Relaxed structures: Fm-3m CaF2(110) on P-4m2 Ga2AsP(112) [zincblende (110)]

2 cells of CaF2(110) on 1 of Ga2AsP(112), with [001] along [1-10]; the film is strained by +2.2% and +1.9% in the plane and −1.9% along its normal. The learned potential PET-MAD placed the film on the substrate, for up to three pairs of terminations. DFT then relaxed up to 6 Å on each side of the interface, with the rest of the substrate held and the rest of the film rigid, and the same atoms of each slab alone.

The interface (12 As, 20 Ca, 40 F, 24 Ga and 12 P atoms), relaxed in r2SCAN+rVV10:
108
Lattice="5.5327 0 0 0 7.8446 0 0 0 56" pbc="T T F"
As 2.957 5.832 7.432
P 2.917 1.844 7.553
Ga 1.821 3.817 8.107
Ga 1.735 7.78 8.144
Ga 4.163 1.84 9.573
Ga 4.126 5.849 9.609
As 5.525 3.853 9.663
P 5.53 7.756 9.702
As 2.796 1.891 11.617
P 2.787 5.8 11.609
Ga 1.411 7.736 11.623
Ga 1.387 3.877 11.668
Ga 4.15 1.915 13.622
P 0 3.842 13.588
Ga 4.15 5.769 13.553
As 0 7.764 13.588
P 2.766 1.891 15.549
Ga 1.383 3.817 15.514
As 2.766 5.813 15.549
Ga 1.383 7.809 15.583
Ga 4.15 1.866 17.476
As 0 3.862 17.51
Ga 4.15 5.858 17.544
P 0 7.784 17.51
Ga 1.383 7.76 19.437
As 2.766 1.911 19.471
Ga 1.383 3.907 19.506
P 2.766 5.833 19.471
P 0 3.882 21.432
Ga 4.15 5.809 21.398
As 0 7.804 21.432
Ga 4.15 1.956 21.467
Ga 1.383 0.004 23.428
P 2.766 1.931 23.393
Ga 1.383 3.858 23.359
As 2.766 5.853 23.393
Ga 4.138 1.895 25.335
As 0.003 3.884 25.35
P 5.531 7.818 25.348
Ga 4.157 5.884 25.388
Ga 1.381 3.928 27.347
P 2.755 5.857 27.32
Ga 1.357 7.775 27.286
As 2.763 1.923 27.362
Ga 4.431 1.964 29.136
Ga 4.334 5.82 29.073
P 0.112 3.926 29.324
As 0.132 7.779 29.37
F 3.448 5.817 30.89
F 3.539 1.966 30.981
Ca 2.061 3.895 31.504
Ca 2.101 7.808 31.529
F 1.07 1.924 31.819
F 1.075 5.856 31.877
F 3.53 3.906 33.243
F 3.555 7.799 33.25
Ca 4.962 1.932 33.322
Ca 4.971 5.849 33.359
F 0.682 3.88 33.469
F 0.699 7.824 33.474
F 3.551 1.929 35.19
Ca 2.163 3.888 35.226
F 3.549 5.852 35.208
Ca 2.164 7.817 35.233
F 0.815 1.931 35.263
F 0.816 5.851 35.262
Ca 4.937 1.93 37.108
F 0.772 3.891 37.108
F 3.568 3.891 37.108
Ca 4.937 5.853 37.108
F 0.772 7.814 37.108
F 3.568 7.813 37.108
F 0.802 1.929 38.99
F 3.539 1.93 38.99
Ca 2.171 3.891 38.99
F 0.802 5.852 38.99
F 3.539 5.853 38.99
Ca 2.171 7.814 38.99
Ca 4.937 1.93 40.872
F 0.772 3.891 40.871
F 3.568 3.891 40.872
Ca 4.937 5.853 40.872
F 0.772 7.814 40.871
F 3.568 7.813 40.872
F 0.802 1.929 42.754
F 3.539 1.93 42.753
Ca 2.171 3.891 42.754
F 0.802 5.852 42.754
F 3.539 5.853 42.753
Ca 2.171 7.814 42.754
Ca 4.937 1.931 44.606
F 0.776 3.89 44.646
F 3.568 3.89 44.646
Ca 4.937 5.853 44.606
F 0.776 7.812 44.646
F 3.568 7.812 44.646
F 0.808 1.927 46.492
F 3.527 1.928 46.493
F 0.808 5.85 46.492
F 3.527 5.85 46.493
Ca 2.17 3.889 46.602
Ca 2.17 7.811 46.602
Ca 4.936 1.926 48.227
Ca 4.936 5.848 48.227
F 0.691 3.888 48.409
F 3.65 3.887 48.413
F 0.691 7.811 48.409
F 3.65 7.81 48.413

The strained slab of Fm-3m CaF2(110) alone (20 Ca and 40 F atoms), relaxed in r2SCAN+rVV10:
60
Lattice="5.5327 0 0 0 7.8446 0 0 0 30.24" pbc="T T F"
F 0.913 1.925 6.656
F 3.496 1.926 6.656
F 0.913 5.848 6.656
F 3.496 5.848 6.656
Ca 2.204 3.886 6.819
Ca 2.204 7.809 6.819
Ca 4.971 1.926 8.455
Ca 4.971 5.848 8.455
F 0.799 3.887 8.559
F 3.61 3.887 8.559
F 0.799 7.809 8.559
F 3.61 7.809 8.559
F 0.834 1.926 10.409
F 3.574 1.926 10.409
Ca 2.204 3.888 10.445
F 0.834 5.849 10.409
F 3.574 5.849 10.409
Ca 2.204 7.81 10.445
Ca 4.971 1.927 12.297
F 0.806 3.889 12.297
F 3.602 3.888 12.297
Ca 4.971 5.85 12.297
F 0.806 7.811 12.297
F 3.602 7.81 12.297
F 0.835 1.927 14.179
F 3.572 1.927 14.179
Ca 2.204 3.889 14.179
F 0.835 5.849 14.179
F 3.572 5.85 14.179
Ca 2.204 7.811 14.179
Ca 4.971 1.927 16.061
F 0.806 3.889 16.06
F 3.602 3.888 16.061
Ca 4.971 5.85 16.061
F 0.806 7.811 16.06
F 3.602 7.81 16.061
F 0.835 1.927 17.943
F 3.572 1.927 17.942
Ca 2.204 3.889 17.943
F 0.835 5.849 17.943
F 3.572 5.85 17.942
Ca 2.204 7.811 17.943
Ca 4.971 1.928 19.795
F 0.81 3.887 19.835
F 3.602 3.887 19.835
Ca 4.971 5.85 19.795
F 0.81 7.809 19.835
F 3.602 7.809 19.835
F 0.842 1.925 21.681
F 3.561 1.925 21.682
F 0.842 5.847 21.681
F 3.561 5.847 21.682
Ca 2.203 3.886 21.791
Ca 2.203 7.808 21.791
Ca 4.969 1.923 23.416
Ca 4.969 5.846 23.416
F 0.725 3.885 23.598
F 3.683 3.884 23.602
F 0.725 7.808 23.598
F 3.683 7.807 23.602
